Relaxed structures: P-3m1 Sb2Te(0001) on P63/mmc Ru(0001)

7 cells of Sb2Te(0001) on 19 of Ru(0001), with [1-540] along [7-810]; the film is strained by +3.0% and +3.0% in the plane and −4.5% along its normal. The learned potential PET-MAD placed the film on the substrate, for up to three pairs of terminations. DFT then relaxed up to 6 Å on each side of the interface, with the rest of the substrate held and the rest of the film rigid, and the same atoms of each slab alone.

The interface (114 Ru, 42 Sb and 21 Te atoms), relaxed in r2SCAN+rVV10:
177
Lattice="-1.3496 -11.6877 0 9.4471 -7.0126 0 0 0 40.32" pbc="T T F"
Ru 8.098 -17.143 6.534
Ru 4.05 -14.806 6.534
Ru 6.749 -14.806 6.534
Ru 0.001 -12.468 6.534
Ru 2.7 -12.468 6.534
Ru 5.399 -12.468 6.534
Ru 8.098 -12.468 6.534
Ru 1.35 -10.131 6.534
Ru 4.05 -10.131 6.534
Ru 6.749 -10.131 6.534
Ru 0.001 -7.793 6.534
Ru 2.7 -7.793 6.534
Ru 5.399 -7.793 6.534
Ru 8.098 -7.793 6.534
Ru 1.35 -5.455 6.534
Ru 4.05 -5.456 6.534
Ru 6.749 -5.456 6.534
Ru 0.001 -3.118 6.534
Ru 2.7 -3.118 6.534
Ru 5.399 -15.583 8.587
Ru 8.098 -15.583 8.587
Ru 1.35 -13.246 8.587
Ru 4.049 -13.246 8.587
Ru 6.748 -13.246 8.587
Ru 0 -10.908 8.587
Ru 2.699 -10.908 8.587
Ru 5.399 -10.908 8.587
Ru 8.098 -10.908 8.587
Ru 1.35 -8.571 8.587
Ru 4.049 -8.571 8.587
Ru 6.748 -8.571 8.587
Ru 0 -6.233 8.587
Ru 2.699 -6.233 8.587
Ru 5.399 -6.233 8.587
Ru 8.098 -6.233 8.587
Ru 1.35 -3.896 8.587
Ru 4.049 -3.896 8.587
Ru 0 -1.558 8.587
Ru 8.097 -17.143 10.738
Ru 4.048 -14.806 10.738
Ru 6.747 -14.806 10.738
Ru -0.001 -12.468 10.738
Ru 2.699 -12.468 10.738
Ru 5.398 -12.468 10.738
Ru 8.097 -12.468 10.738
Ru 1.349 -10.13 10.738
Ru 4.048 -10.131 10.738
Ru 6.747 -10.131 10.738
Ru -0.001 -7.793 10.738
Ru 2.699 -7.793 10.738
Ru 5.398 -7.793 10.738
Ru 8.097 -7.793 10.738
Ru 1.349 -5.455 10.738
Ru 4.048 -5.456 10.738
Ru 6.747 -5.456 10.738
Ru -0.001 -3.118 10.738
Ru 2.699 -3.118 10.738
Ru 5.397 -15.583 12.878
Ru 8.096 -15.582 12.89
Ru 1.344 -13.244 12.885
Ru 4.044 -13.245 12.886
Ru 6.745 -13.249 12.886
Ru -0.002 -10.912 12.88
Ru 2.697 -10.906 12.886
Ru 5.398 -10.91 12.886
Ru 8.091 -10.904 12.888
Ru 1.344 -8.576 12.889
Ru 4.049 -8.57 12.886
Ru 6.744 -8.57 12.879
Ru 0.002 -6.235 12.88
Ru 2.694 -6.229 12.877
Ru 5.394 -6.233 12.892
Ru 8.095 -6.234 12.892
Ru 1.343 -3.9 12.879
Ru 4.053 -3.896 12.889
Ru -0.001 -1.56 12.891
Ru 8.112 -17.139 15.005
Ru 4.068 -14.799 15.002
Ru 6.745 -14.814 15.011
Ru -0.009 -12.463 15.012
Ru 2.7 -12.46 15.014
Ru 5.39 -12.47 15.015
Ru 8.107 -12.471 14.977
Ru 1.345 -10.15 15.004
Ru 4.052 -10.14 15.015
Ru 6.731 -10.117 15.005
Ru -0.003 -7.792 15.035
Ru 2.692 -7.783 14.978
Ru 5.409 -7.791 15.012
Ru 8.092 -7.811 15.007
Ru 1.35 -5.455 14.997
Ru 4.048 -5.458 15.034
Ru 6.734 -5.445 15.008
Ru 0.002 -3.117 15.036
Ru 2.69 -3.129 14.977
Ru 1.349 -13.274 17.03
Ru 6.774 -13.241 17.034
Ru 8.084 -10.918 17.042
Ru 1.368 -8.584 17.047
Ru 4.033 -8.559 17.03
Ru 8.102 -6.236 17.037
Ru 4.059 -3.879 17.044
Ru 5.401 -15.582 17.071
Ru 8.119 -15.589 17.083
Ru 4.052 -13.239 17.082
Ru 0.003 -10.92 17.072
Ru 2.71 -10.914 17.085
Ru 5.392 -10.916 17.085
Ru 6.742 -8.572 17.074
Ru -0.01 -6.247 17.074
Ru 2.717 -6.242 17.07
Ru 5.397 -6.219 17.089
Ru 1.35 -3.885 17.075
Ru -0.008 -1.57 17.087
Sb 0.381 -7.783 19.337
Sb 3.805 -5.113 19.339
Sb -0.181 -3.493 19.337
Sb 5.658 -13.734 19.355
Sb 1.459 -12.091 19.36
Sb 4.985 -9.277 19.359
Sb 8.08 -6.244 19.57
Sb 3.156 -14.117 20.874
Sb 6.555 -11.259 20.858
Sb 2.37 -9.74 20.854
Sb 5.606 -6.818 20.943
Sb 1.336 -5.471 20.949
Sb 7.458 -15.508 20.965
Sb 0.365 -1.086 20.956
Sb 4.037 -11.705 22.863
Sb 4.983 -16.051 22.972
Sb 8.272 -13.023 22.993
Sb -0.191 -10.364 22.97
Sb 7.313 -8.721 22.974
Sb 3.05 -7.381 22.994
Sb 2.128 -3.034 22.992
Sb 5.766 -13.603 24.465
Sb 1.524 -12.267 24.465
Sb 4.802 -9.262 24.465
Sb 0.56 -7.926 24.465
Sb 8.079 -6.256 24.465
Sb 3.838 -4.92 24.465
Sb -0.404 -3.585 24.465
Te 7.503 -15.492 26.86
Te 3.262 -14.156 26.86
Te 6.539 -11.151 26.86
Te 2.298 -9.815 26.86
Te 5.575 -6.81 26.86
Te 1.334 -5.474 26.86
Te 0.37 -1.133 26.86
Sb 4.997 -16.049 28.48
Sb 8.274 -13.043 28.48
Sb 4.033 -11.707 28.48
Sb -0.209 -10.372 28.48
Sb 7.31 -8.702 28.48
Sb 3.069 -7.366 28.48
Sb 2.105 -3.025 28.48
Te 5.766 -13.597 30.338
Te 1.525 -12.262 30.338
Te 4.802 -9.256 30.338
Te 0.561 -7.921 30.338
Te 8.08 -6.251 30.338
Te 3.838 -4.915 30.338
Te -0.403 -3.579 30.338
Sb 7.501 -15.491 32.242
Sb 3.259 -14.155 32.242
Sb 6.537 -11.149 32.242
Sb 2.295 -9.814 32.242
Sb 5.573 -6.808 32.242
Sb 1.331 -5.473 32.242
Sb 0.367 -1.131 32.242
Te 4.993 -16.048 33.854
Te 8.271 -13.042 33.854
Te 4.029 -11.707 33.854
Te -0.212 -10.371 33.854
Te 7.307 -8.701 33.854
Te 3.065 -7.365 33.854
Te 2.101 -3.024 33.854

The strained slab of P-3m1 Sb2Te(0001) alone (42 Sb and 21 Te atoms), relaxed in r2SCAN+rVV10:
63
Lattice="-1.3496 -11.6877 0 9.4471 -7.0126 0 0 0 28" pbc="T T F"
Sb 5.762 -13.596 6.669
Sb 1.521 -12.262 6.669
Sb 4.797 -9.256 6.67
Sb 0.556 -7.92 6.669
Sb 8.075 -6.25 6.669
Sb 3.833 -4.914 6.669
Sb -0.408 -3.579 6.669
Sb 7.494 -15.487 8.15
Sb 3.253 -14.152 8.152
Sb 6.53 -11.146 8.151
Sb 2.288 -9.811 8.152
Sb 5.566 -6.805 8.15
Sb 1.325 -5.47 8.151
Sb 0.361 -1.129 8.15
Sb 5.001 -16.046 10.427
Sb 8.279 -13.04 10.427
Sb 4.037 -11.705 10.427
Sb -0.205 -10.369 10.427
Sb 7.314 -8.699 10.427
Sb 3.073 -7.364 10.427
Sb 2.109 -3.023 10.427
Sb 5.766 -13.598 11.89
Sb 1.524 -12.263 11.89
Sb 4.801 -9.257 11.89
Sb 0.56 -7.922 11.89
Sb 8.079 -6.252 11.89
Sb 3.837 -4.916 11.89
Sb -0.404 -3.58 11.89
Te 7.503 -15.488 14.285
Te 3.261 -14.152 14.285
Te 6.539 -11.146 14.285
Te 2.298 -9.811 14.285
Te 5.575 -6.805 14.285
Te 1.334 -5.469 14.285
Te 0.37 -1.128 14.285
Sb 4.997 -16.044 15.904
Sb 8.274 -13.039 15.904
Sb 4.033 -11.703 15.904
Sb -0.209 -10.367 15.904
Sb 7.31 -8.698 15.904
Sb 3.068 -7.362 15.904
Sb 2.105 -3.021 15.904
Te 5.766 -13.593 17.763
Te 1.524 -12.257 17.763
Te 4.802 -9.252 17.763
Te 0.56 -7.916 17.763
Te 8.079 -6.246 17.763
Te 3.838 -4.911 17.763
Te -0.404 -3.575 17.763
Sb 7.501 -15.486 19.667
Sb 3.259 -14.15 19.667
Sb 6.537 -11.145 19.667
Sb 2.295 -9.809 19.667
Sb 5.573 -6.804 19.667
Sb 1.331 -5.468 19.667
Sb 0.367 -1.127 19.667
Te 4.993 -16.043 21.278
Te 8.271 -13.038 21.278
Te 4.029 -11.702 21.278
Te -0.212 -10.366 21.278
Te 7.307 -8.697 21.278
Te 3.065 -7.361 21.278
Te 2.101 -3.02 21.278

The interface (114 Ru, 42 Sb and 21 Te atoms), relaxed in r2SCAN+rVV10:
177
Lattice="-1.3496 -11.6877 0 9.4471 -7.0126 0 0 0 40.96" pbc="T T F"
Ru 8.098 -17.143 6.767
Ru 4.05 -14.806 6.767
Ru 6.749 -14.806 6.767
Ru 0.001 -12.468 6.767
Ru 2.7 -12.468 6.767
Ru 5.399 -12.468 6.767
Ru 8.098 -12.468 6.767
Ru 1.35 -10.131 6.767
Ru 4.05 -10.131 6.767
Ru 6.749 -10.131 6.767
Ru 0.001 -7.793 6.767
Ru 2.7 -7.793 6.767
Ru 5.399 -7.793 6.767
Ru 8.098 -7.793 6.767
Ru 1.35 -5.455 6.767
Ru 4.05 -5.456 6.767
Ru 6.749 -5.456 6.767
Ru 0.001 -3.118 6.767
Ru 2.7 -3.118 6.767
Ru 5.399 -15.583 8.819
Ru 8.098 -15.583 8.819
Ru 1.35 -13.246 8.819
Ru 4.049 -13.246 8.819
Ru 6.748 -13.246 8.819
Ru 0 -10.908 8.819
Ru 2.699 -10.908 8.819
Ru 5.399 -10.908 8.819
Ru 8.098 -10.908 8.819
Ru 1.35 -8.571 8.819
Ru 4.049 -8.571 8.819
Ru 6.748 -8.571 8.819
Ru 0 -6.233 8.819
Ru 2.699 -6.233 8.819
Ru 5.399 -6.233 8.819
Ru 8.098 -6.233 8.819
Ru 1.35 -3.896 8.819
Ru 4.049 -3.896 8.819
Ru 0 -1.558 8.819
Ru 8.097 -17.143 10.97
Ru 4.048 -14.806 10.97
Ru 6.747 -14.806 10.97
Ru -0.001 -12.468 10.97
Ru 2.699 -12.468 10.97
Ru 5.398 -12.468 10.97
Ru 8.097 -12.468 10.97
Ru 1.349 -10.13 10.97
Ru 4.048 -10.131 10.97
Ru 6.747 -10.131 10.97
Ru -0.001 -7.793 10.97
Ru 2.699 -7.793 10.97
Ru 5.398 -7.793 10.97
Ru 8.097 -7.793 10.97
Ru 1.349 -5.455 10.97
Ru 4.048 -5.456 10.97
Ru 6.747 -5.456 10.97
Ru -0.001 -3.118 10.97
Ru 2.699 -3.118 10.97
Ru 5.397 -15.583 13.114
Ru 8.099 -15.585 13.111
Ru 1.348 -13.244 13.118
Ru 4.048 -13.246 13.118
Ru 6.742 -13.243 13.122
Ru -0.003 -10.911 13.121
Ru 2.697 -10.908 13.115
Ru 5.397 -10.904 13.114
Ru 8.095 -10.907 13.123
Ru 1.347 -8.567 13.109
Ru 4.047 -8.569 13.123
Ru 6.746 -8.569 13.123
Ru -0.005 -6.234 13.11
Ru 2.701 -6.232 13.123
Ru 5.399 -6.235 13.113
Ru 8.097 -6.233 13.122
Ru 1.347 -3.895 13.114
Ru 4.046 -3.895 13.119
Ru -0.005 -1.56 13.115
Ru 4.042 -14.804 15.243
Ru 6.751 -14.805 15.218
Ru -0.001 -12.479 15.245
Ru 2.701 -12.474 15.242
Ru 5.385 -12.463 15.246
Ru 1.343 -10.128 15.22
Ru 4.049 -10.122 15.249
Ru 6.75 -10.136 15.247
Ru 0 -7.793 15.241
Ru 5.39 -7.794 15.248
Ru 8.098 -7.787 15.247
Ru 1.347 -5.461 15.219
Ru 6.753 -5.459 15.247
Ru 4.057 -5.45 15.244
Ru -0.009 -3.122 15.249
Ru 2.701 -3.113 15.242
Ru 8.094 -17.145 15.259
Ru 8.096 -12.463 15.26
Ru 2.701 -7.794 15.26
Ru 5.41 -15.569 17.268
Ru 8.093 -15.593 17.289
Ru 1.356 -13.253 17.302
Ru 6.736 -13.266 17.285
Ru 4.043 -13.246 17.306
Ru 0.023 -10.916 17.288
Ru 2.683 -10.911 17.268
Ru 5.385 -10.906 17.295
Ru 8.083 -10.925 17.318
Ru 1.363 -8.573 17.287
Ru 4.045 -8.552 17.319
Ru 6.751 -8.573 17.303
Ru -0.003 -6.224 17.29
Ru 2.698 -6.209 17.287
Ru 5.41 -6.225 17.293
Ru 8.122 -6.238 17.314
Ru 1.361 -3.915 17.268
Ru 4.056 -3.892 17.304
Ru 0.005 -1.573 17.295
Te 8.017 -12.716 19.518
Te 3.887 -11.589 19.515
Te -1.104 -10.075 19.514
Te 2.53 -7.596 19.519
Te 5.577 -4.6 19.514
Te 1.342 -2.527 19.508
Te 6.757 -8.577 19.877
Sb 5.27 -13.666 21.207
Sb 1.1 -11.991 21.203
Sb 3.085 -4.741 21.203
Sb 0.001 -7.802 21.36
Sb 8.489 -10.37 21.468
Sb 4.333 -9.176 21.459
Sb 7.43 -6.188 21.476
Te 2.702 -14.041 22.857
Te 6.962 -15.337 23.145
Te 5.955 -11.109 23.146
Te 1.71 -9.696 23.146
Te 4.964 -6.629 23.165
Te 0.804 -5.385 23.156
Te -0.092 -1.004 23.159
Sb 4.436 -15.936 25.032
Sb 7.713 -12.931 25.032
Sb 3.472 -11.595 25.032
Sb -0.77 -10.259 25.032
Sb 6.749 -8.59 25.032
Sb 2.508 -7.254 25.032
Sb 1.544 -2.913 25.032
Te 5.209 -13.484 26.652
Te 0.967 -12.148 26.652
Te 8.486 -10.479 26.652
Te 4.245 -9.143 26.652
Te 0.003 -7.807 26.652
Te 7.522 -6.138 26.652
Te 3.281 -4.802 26.652
Sb 6.944 -15.378 29.048
Sb 2.703 -14.042 29.048
Sb 5.98 -11.036 29.048
Sb 1.739 -9.701 29.048
Sb 9.258 -8.031 29.048
Sb 5.016 -6.695 29.048
Sb 0.775 -5.36 29.048
Sb 4.434 -15.936 30.496
Sb 7.712 -12.931 30.496
Sb 3.47 -11.595 30.496
Sb -0.771 -10.259 30.496
Sb 6.748 -8.59 30.496
Sb 2.506 -7.254 30.496
Sb 1.542 -2.913 30.496
Sb 5.208 -13.477 32.755
Sb 0.967 -12.141 32.755
Sb 8.486 -10.472 32.755
Sb 4.244 -9.136 32.755
Sb 0.003 -7.8 32.755
Sb 7.522 -6.13 32.755
Sb 3.28 -4.795 32.755
Sb 6.943 -15.372 34.208
Sb 2.702 -14.036 34.208
Sb 5.979 -11.031 34.208
Sb 1.738 -9.695 34.208
Sb 9.257 -8.025 34.208
Sb 5.015 -6.69 34.208
Sb 0.773 -5.354 34.208

The strained slab of P-3m1 Sb2Te(0001) alone (42 Sb and 21 Te atoms), relaxed in r2SCAN+rVV10:
63
Lattice="-1.3496 -11.6877 0 9.4471 -7.0126 0 0 0 28" pbc="T T F"
Te 4.457 -15.914 6.686
Te 7.734 -12.908 6.687
Te 3.493 -11.573 6.687
Te -0.749 -10.237 6.687
Te 6.77 -8.567 6.687
Te 2.529 -7.231 6.688
Te 1.565 -2.89 6.686
Sb 5.21 -13.473 8.296
Sb 0.969 -12.138 8.297
Sb 8.488 -10.467 8.297
Sb 4.247 -9.131 8.297
Sb 0.005 -7.796 8.297
Sb 7.524 -6.126 8.297
Sb 3.282 -4.789 8.297
Te 6.958 -15.36 10.208
Te 2.716 -14.025 10.209
Te 5.994 -11.02 10.208
Te 1.753 -9.684 10.208
Te 9.271 -8.014 10.208
Te 5.03 -6.678 10.208
Te 0.788 -5.343 10.208
Sb 4.441 -15.92 12.101
Sb 7.719 -12.915 12.101
Sb 3.477 -11.579 12.101
Sb -0.764 -10.243 12.101
Sb 6.755 -8.574 12.101
Sb 2.513 -7.238 12.101
Sb 1.549 -2.897 12.101
Te 5.214 -13.468 13.721
Te 0.973 -12.132 13.721
Te 8.492 -10.463 13.721
Te 4.25 -9.127 13.721
Te 0.009 -7.791 13.721
Te 7.528 -6.122 13.721
Te 3.286 -4.786 13.721
Sb 6.949 -15.362 16.116
Sb 2.708 -14.026 16.116
Sb 5.985 -11.021 16.116
Sb 1.744 -9.685 16.116
Sb 9.263 -8.015 16.116
Sb 5.021 -6.679 16.116
Sb 0.78 -5.344 16.116
Sb 4.44 -15.92 17.564
Sb 7.717 -12.915 17.564
Sb 3.476 -11.579 17.564
Sb -0.766 -10.243 17.564
Sb 6.753 -8.574 17.564
Sb 2.512 -7.238 17.564
Sb 1.548 -2.897 17.564
Sb 5.214 -13.461 19.823
Sb 0.972 -12.125 19.823
Sb 8.491 -10.456 19.823
Sb 4.25 -9.12 19.823
Sb 0.008 -7.784 19.823
Sb 7.527 -6.114 19.823
Sb 3.286 -4.779 19.823
Sb 6.948 -15.356 21.276
Sb 2.707 -14.02 21.276
Sb 5.984 -11.015 21.276
Sb 1.743 -9.679 21.276
Sb 9.262 -8.01 21.276
Sb 5.021 -6.674 21.276
Sb 0.779 -5.338 21.276
